Relaxed surfaces of Zn8B2Si18O47 (P1)

Miller indices refer to the conventional cell with roughly a = 29.9 Å, b = 6.7 Å, c = 5.0 Å, alpha = 90.0°, beta = 90.0°, gamma = 90.0°. A slab's termination, or an adsorbate's site, needn't be the most stable one. Unless it was free, the lattice is the bulk crystal's, which may come from another functional.

A (100) slab (2 B, 47 O, 18 Si and 8 Zn atoms), relaxed in r2SCAN with the first 50 atoms held:
75
Lattice="4.9382 0 0 0.0109 6.7588 0 0 0 42.175" pbc="T T F"
O 4.887 2.629 11.815
Si 2.751 6.446 12.124
O 4.287 0.092 12.338
O 1.821 0.937 12.562
Si 0.274 1.352 12.742
O 2.407 5.142 13.015
O 0.019 1.759 14.284
Si 2.147 4.732 14.553
O 0.6 4.315 14.736
O 3.071 3.472 14.959
Si 4.617 3.065 15.17
O 2.474 6.006 15.486
O 4.871 2.715 16.729
Si 2.735 6.449 17.01
O 4.263 0.153 17.163
O 1.785 0.947 17.397
Si 0.249 1.406 17.619
O 2.478 5.184 17.995
O 4.9 1.709 19.184
Si 2.06 5.108 19.569
O 0.442 5.098 19.734
Zn 4.553 3.369 20.142
Zn 4.535 0.052 20.192
O 2.644 3.773 20.286
O 2.637 6.442 20.309
O 0.159 0.415 22.036
O 0.172 3.087 22.054
Zn 2.069 0.046 22.153
Zn 2.081 3.492 22.195
O 2.905 1.761 22.607
Si 4.523 1.753 22.769
O 2.432 5.145 23.168
O 0.003 1.682 24.344
Si 2.729 5.457 24.729
O 4.266 5.918 24.939
O 1.806 6.712 25.185
Si 0.255 0.416 25.326
O 2.422 4.159 25.641
O 4.923 0.859 26.849
Si 2.152 3.81 27.196
O 0.608 3.387 27.392
O 3.076 2.566 27.646
Si 4.621 2.128 27.794
O 2.464 5.119 28.094
O 4.904 1.695 29.323
Si 2.73 5.478 29.647
O 4.268 5.925 29.824
O 1.801 6.714 30.116
Si 0.247 0.406 30.257
O 2.466 4.168 30.525
O 4.74 3.043 6.952
O 4.743 0.298 7.194
Zn 2.967 3.373 7.326
O 2.01 1.708 7.47
Zn 2.955 0.041 7.561
Si 0.374 1.717 7.659
O 2.401 5.058 8.116
O 0.082 1.853 9.302
Si 2.153 4.77 9.701
O 0.62 4.382 9.992
O 3.1 3.501 10.084
Si 4.658 3.069 10.282
O 2.534 6.088 10.557
B 2.128 3.409 31.598
O 4.889 0.84 31.79
O 0.792 3.346 31.934
O 3.098 2.726 32.267
Si 4.633 2.276 32.525
O 0.021 2.102 34.099
Zn 0.555 0.236 34.441
O 2.386 6.651 34.476
Zn 0.595 3.894 34.715
O 4.41 5.445 34.675
B 2.978 5.452 34.7
O 2.39 4.25 34.928

A (100) slab (2 B, 47 O, 18 Si and 8 Zn atoms), relaxed in r2SCAN with the first 49 atoms held:
75
Lattice="4.9382 0 0 0.0109 6.7588 0 0 0 42.114" pbc="T T F"
O 0.188 0.482 11.783
Si 2.356 3.434 12.13
O 0.812 3.01 12.326
O 3.28 2.189 12.58
Si 4.825 1.751 12.728
O 2.668 4.742 13.028
O 0.17 1.319 14.257
Si 2.934 5.101 14.581
O 4.472 5.549 14.758
O 2.005 6.337 15.05
Si 0.451 0.03 15.191
O 2.67 3.792 15.459
B 2.352 3.031 16.538
O 0.154 0.463 16.723
O 1.028 2.949 16.893
O 3.334 2.375 17.216
Si 4.865 1.889 17.469
O 0.138 1.737 19.061
O 4.25 5.138 19.607
B 2.891 5.143 19.883
Zn 0.332 0.008 19.986
Zn 0.344 3.5 19.954
O 2.253 3.931 20.065
O 2.259 6.338 20.139
O 4.707 3.07 21.805
O 4.7 0.386 21.883
Zn 2.797 3.425 21.907
Zn 2.792 0.004 22.038
O 1.961 1.733 22.379
Si 0.342 1.743 22.554
O 2.451 5.076 22.954
O 4.883 1.826 24.134
Si 2.161 4.783 24.519
O 0.621 4.342 24.752
O 3.08 3.532 24.99
Si 4.622 3.08 25.128
O 2.491 6.097 25.402
O 4.887 2.629 26.65
Si 2.751 6.446 26.959
O 4.287 0.092 27.173
O 1.821 0.937 27.397
Si 0.274 1.352 27.577
O 2.407 5.142 27.85
O 0.019 1.759 29.119
Si 2.147 4.732 29.388
O 0.6 4.315 29.571
O 3.071 3.472 29.793
Si 4.617 3.065 30.005
O 2.474 6.006 30.321
O 0.355 0.052 6.925
O 0.353 2.799 7.152
Zn 2.139 6.483 7.306
O 3.086 1.39 7.444
Zn 2.138 3.058 7.537
Si 4.722 1.382 7.625
O 2.693 4.797 8.107
O 0.084 1.257 9.268
Si 2.952 5.096 9.688
O 4.489 5.487 9.957
O 2.008 6.368 10.069
Si 0.437 0.042 10.254
O 2.584 3.789 10.565
O 4.831 2.708 31.573
Si 2.711 6.448 31.852
O 4.259 0.123 32.046
O 1.801 1.002 32.144
Si 0.268 1.391 32.431
O 2.351 5.233 32.835
O 0.019 1.679 34.016
Si 2.052 5.099 34.478
Zn 4.408 3.425 34.574
O 0.416 5.091 34.662
Zn 4.397 6.757 34.809
O 2.619 3.68 34.946
O 2.624 6.425 35.185
